Relaxed structures: Cmc21 K2Se3(110) on R-3m CuAlO2(01-12)

2 cells of K2Se3(110) on 6 of CuAlO2(01-12), with [1-10] along [20-2-1]; the film is strained by +4.2% and −1.5% in the plane and −0.7% along its normal. The learned potential PET-MAD placed the film on the substrate, for up to three pairs of terminations. DFT then relaxed up to 6 Å on each side of the interface, with the rest of the substrate held and the rest of the film rigid, and the same atoms of each slab alone.

The interface (48 Al, 48 Cu, 32 K, 96 O and 48 Se atoms), relaxed in r2SCAN+rVV10:
272
Lattice="2.8343 5.8806 0 -14.1716 5.8806 0 0 0 56" pbc="T T F"
O -4.253 2.818 6.542
O -1.418 2.818 6.542
O -12.755 8.699 6.542
O -9.921 8.699 6.542
O -7.087 8.699 6.542
O -4.253 8.699 6.542
Cu -1.417 1.032 7.03
Cu -12.754 6.912 7.03
Cu -9.92 6.912 7.03
Cu -7.086 6.912 7.03
Cu -4.251 6.912 7.03
Cu -1.417 6.912 7.03
Al -8.504 3.791 7.107
Al -5.669 3.791 7.107
Al -2.835 3.791 7.107
Al -0.001 3.791 7.107
Al -11.338 9.671 7.107
Al -8.504 9.671 7.107
O -9.921 5.087 7.452
O -7.087 5.087 7.452
O -4.252 5.087 7.452
O -1.418 5.087 7.452
O 1.416 5.087 7.452
O -9.921 10.967 7.452
O -8.504 3.541 8.94
O -5.67 3.541 8.94
O -2.835 3.541 8.94
O -0.001 3.541 8.94
O -11.338 9.421 8.94
O -8.504 9.421 8.94
Cu -2.833 1.752 9.412
Cu 0.001 1.752 9.412
Al -9.921 4.711 9.382
Al -7.087 4.711 9.382
Al -4.253 4.711 9.382
Al -1.418 4.711 9.382
Al 1.416 4.711 9.382
Cu -11.336 7.633 9.412
Cu -8.502 7.633 9.412
Cu -5.668 7.633 9.412
Cu -2.833 7.633 9.412
Al -9.921 10.591 9.382
O -11.338 5.853 9.889
O -8.503 5.853 9.889
O -5.669 5.853 9.889
O -2.835 5.853 9.889
O 0 5.853 9.889
O -11.338 11.734 9.889
O -9.92 4.255 11.238
O -7.086 4.255 11.238
O -4.252 4.255 11.238
O -1.417 4.255 11.238
O 1.417 4.255 11.238
O -9.92 10.135 11.238
Cu -4.252 2.466 11.747
Cu -1.417 2.466 11.747
Al -11.337 5.406 11.747
Al -8.503 5.406 11.747
Al -5.669 5.406 11.747
Al -2.834 5.406 11.747
Al 0 5.406 11.747
Cu -12.754 8.346 11.747
Cu -9.92 8.346 11.747
Cu -7.086 8.346 11.747
Cu -4.252 8.346 11.747
Al -11.337 11.286 11.747
O -1.417 0.677 12.265
O -12.754 6.558 12.265
O -9.92 6.558 12.265
O -7.086 6.558 12.265
O -4.252 6.558 12.265
O -1.417 6.558 12.265
O -11.337 4.937 13.587
O -8.503 4.937 13.587
O -5.669 4.937 13.587
O -2.834 4.937 13.587
O 0 4.937 13.587
O -11.337 10.818 13.587
Cu -5.669 3.148 14.105
Cu -2.834 3.148 14.105
Cu 0 3.148 14.105
Al -12.754 6.089 14.105
Al -9.92 6.089 14.105
Al -7.086 6.089 14.105
Al -4.251 6.089 14.105
Al -1.417 6.089 14.105
Al 1.417 6.089 14.105
Cu -11.337 9.029 14.105
Cu -8.503 9.029 14.105
Cu -5.669 9.029 14.105
O -2.834 1.36 14.623
O 0 1.36 14.623
O -11.337 7.241 14.623
O -8.503 7.241 14.623
O -5.669 7.241 14.623
O -2.834 7.241 14.623
O -12.754 5.62 15.944
O -9.92 5.62 15.944
O -7.086 5.62 15.944
O -4.251 5.62 15.944
O -1.417 5.62 15.944
O 1.417 5.62 15.944
Al 0 0.891 16.463
Cu -7.086 3.832 16.463
Cu -4.252 3.832 16.463
Cu -1.417 3.832 16.463
Cu 1.417 3.832 16.463
Al -11.337 6.772 16.463
Al -8.503 6.772 16.463
Al -5.669 6.772 16.463
Al -2.834 6.772 16.463
Al 0 6.772 16.463
Cu -9.92 9.712 16.463
Cu -7.086 9.712 16.463
O -4.251 2.043 16.981
O -1.417 2.043 16.981
O -12.754 7.924 16.981
O -9.92 7.924 16.981
O -7.086 7.924 16.981
O -4.252 7.924 16.981
O 0 0.422 18.302
O -11.337 6.303 18.302
O -8.503 6.303 18.302
O -5.669 6.303 18.302
O -2.834 6.303 18.302
O 0 6.303 18.302
Al -1.417 1.574 18.82
Cu -8.503 4.515 18.82
Cu -5.669 4.515 18.82
Cu -2.834 4.515 18.82
Cu 0 4.515 18.82
Al -12.754 7.455 18.82
Al -9.92 7.455 18.82
Al -7.086 7.455 18.82
Al -4.252 7.455 18.82
Al -1.417 7.455 18.82
Cu -11.337 10.395 18.82
Cu -8.503 10.395 18.82
O -5.674 2.728 19.341
O -2.834 2.726 19.335
O 0.001 2.727 19.335
O -11.331 8.607 19.333
O -8.503 8.607 19.333
O -5.67 8.609 19.339
O -1.417 1.115 20.667
O -12.746 6.997 20.665
O -9.916 7.006 20.674
O -7.086 7.001 20.683
O -4.256 7.005 20.681
O -1.422 6.991 20.675
Cu -9.929 5.224 21.128
Cu -4.242 5.221 21.144
Cu 1.429 5.219 21.15
Al -2.835 2.257 21.184
Al -0.001 2.259 21.181
Cu -7.08 5.209 21.177
Cu -1.419 5.209 21.195
Al -11.334 8.137 21.176
Al -8.504 8.149 21.173
Al -2.839 8.144 21.206
Al -5.66 8.159 21.188
Cu -9.936 11.104 21.174
O -4.249 3.438 21.629
O 1.438 3.434 21.626
O -7.103 9.327 21.626
O -7.091 3.425 21.698
O -1.414 3.413 21.674
O -9.92 9.314 21.657
O 0.052 1.824 23.028
O -2.866 1.832 23.062
O -11.326 7.708 23.09
O -2.807 7.739 23.1
O -8.508 7.764 23.095
O -5.711 7.761 23.084
Al 1.424 3.107 23.428
Al -4.252 3.171 23.449
Cu -8.57 5.929 23.41
Cu -5.622 5.931 23.433
Al -7.087 9.056 23.432
Al -1.422 3.036 23.529
Al -9.926 9.015 23.478
Al -7.085 3.081 23.6
Cu -14.163 5.882 23.584
Cu -11.363 5.891 23.558
Cu -2.804 5.904 23.568
Cu -0.014 5.893 23.565
O -2.821 4.101 24.046
O 0.008 4.065 24.047
O -8.538 4.189 24.03
O -5.665 4.175 24.015
O -11.347 9.944 24.084
O -8.502 9.981 24.13
Se -1.5 1.089 25.652
Se -4.455 7.784 25.969
K -7.07 5.622 26.097
K 0.11 4.017 26.592
Se -13.579 6.619 26.795
K -7.628 10.052 26.975
Se -5.728 3.086 27.345
Se -9.625 7.445 27.603
Se -2.617 4.652 28.079
K -3.091 1.484 28.326
Se 0.374 1.623 29.022
Se -6.924 4.331 28.991
K -4.639 6.961 29.136
K -11.414 10.033 29.112
Se -8.065 7.462 29.425
Se -1.054 4.59 29.876
Se -8.653 9.393 30.725
K -11.036 6.862 30.857
K -4.145 3.987 31.058
Se -1.678 6.559 31.093
K -1.235 1.184 32.02
K -8.321 4.124 32.02
Se 1.284 3.621 32.117
Se -5.801 6.561 32.117
Se -3.888 7.433 33.275
Se -10.974 10.373 33.275
K -1.129 5.276 33.962
K -8.214 8.217 33.962
Se -3.437 2.643 34.054
Se -10.523 5.583 34.054
Se 2.232 5.657 35.122
Se -4.853 8.598 35.122
K -5.396 5.238 35.174
K -12.481 8.178 35.174
Se -1.86 2.74 35.854
Se -8.946 5.68 35.854
Se -2.498 4.718 37.029
Se -9.584 7.658 37.029
K -4.981 2.169 37.101
K -12.067 5.109 37.101
K 0.757 5.316 38.121
K -6.329 8.257 38.121
Se 0.442 1.873 38.218
Se -6.644 4.813 38.218
Se -4.731 5.685 39.376
Se -11.817 8.625 39.376
K -1.971 3.528 40.063
K -9.057 6.469 40.063
Se -1.445 6.775 40.155
Se -8.531 9.716 40.155
Se 1.39 3.909 41.222
Se -5.696 6.849 41.222
K -6.238 3.49 41.275
K -13.324 6.43 41.275
Se 0.132 6.872 41.955
Se -6.954 9.812 41.955
Se -3.341 2.97 43.13
Se -10.427 5.91 43.13
K -2.989 6.302 43.202
K -10.075 9.242 43.202
K -0.086 3.568 44.222
K -7.171 6.509 44.222
Se 2.434 6.005 44.319
Se -4.652 8.945 44.319
Se -5.591 3.931 45.524
Se -12.677 6.872 45.524
K -2.842 1.77 46.18
K -9.927 4.71 46.18
Se -2.332 5.048 46.209
Se -9.418 7.989 46.209
K -4.43 7.606 47.342
K -11.516 10.547 47.342
Se 0.499 2.109 47.387
Se -6.587 5.049 47.387
Se -0.947 5.249 48.142
Se -8.033 8.19 48.142
K -3.853 4.192 49.194
K -10.939 7.133 49.194
Se -1.958 6.942 49.451
Se -9.044 9.883 49.451

The strained slab of Cmc21 K2Se3(110) alone (32 K and 48 Se atoms), relaxed in r2SCAN+rVV10:
80
Lattice="2.8343 5.8806 0 -14.1716 5.8806 0 0 0 38.4" pbc="T T F"
Se 1.952 5.763 7.46
Se -5.136 8.706 7.454
K -0.088 3.153 7.623
K -7.174 6.093 7.617
Se -5.997 3.318 8.656
Se -13.08 6.259 8.66
Se -2.534 4.498 9.441
Se -9.62 7.437 9.44
K -7.427 10.082 9.448
K -0.338 7.144 9.452
Se 0.33 1.526 10.601
Se -6.758 4.464 10.598
K -4.53 7.015 10.583
K -11.616 9.956 10.583
Se -0.978 4.504 11.264
Se -8.063 7.443 11.262
Se -1.633 6.486 12.449
Se -8.718 9.425 12.447
K -4.046 3.973 12.548
K -11.13 6.912 12.548
K -1.208 1.221 13.559
K -8.293 4.161 13.559
Se 1.311 3.658 13.656
Se -5.774 6.598 13.656
Se -3.861 7.47 14.814
Se -10.947 10.41 14.814
K -1.101 5.314 15.502
K -8.187 8.254 15.502
Se -3.41 2.68 15.593
Se -10.496 5.62 15.593
K -5.369 5.275 16.713
Se 2.26 5.694 16.661
K -12.454 8.216 16.713
Se -4.826 8.635 16.661
Se -1.833 2.777 17.393
Se -8.919 5.717 17.393
K -4.954 2.206 18.64
Se -2.471 4.755 18.569
K -12.04 5.146 18.64
Se -9.557 7.695 18.569
K 0.784 5.354 19.66
K -6.302 8.294 19.66
Se 0.469 1.91 19.757
Se -6.617 4.85 19.757
Se -4.704 5.722 20.915
Se -11.79 8.662 20.915
K -1.944 3.565 21.602
K -9.03 6.506 21.602
Se -1.418 6.812 21.694
Se -8.504 9.753 21.694
K -6.211 3.527 22.814
Se 1.417 3.946 22.762
K -13.297 6.468 22.814
Se -5.669 6.886 22.762
Se 0.159 6.909 23.494
Se -6.927 9.85 23.494
Se -3.314 3.007 24.669
Se -10.4 5.947 24.669
K -2.962 6.339 24.741
K -10.048 9.279 24.741
K -0.058 3.606 25.761
K -7.144 6.546 25.761
Se -0.374 0.162 25.858
Se -7.46 3.102 25.858
Se -5.564 3.969 27.063
Se -12.65 6.909 27.063
K -2.814 1.807 27.719
K -9.9 4.747 27.719
Se -2.305 5.085 27.747
Se -9.391 8.026 27.747
Se 0.526 2.146 28.926
Se -6.559 5.086 28.926
K -4.403 7.643 28.881
K -11.489 10.584 28.881
Se -0.92 5.286 29.681
Se -8.005 8.227 29.681
K -3.826 4.23 30.733
K -10.912 7.17 30.733
Se -1.931 6.979 30.99
Se -9.017 9.92 30.99
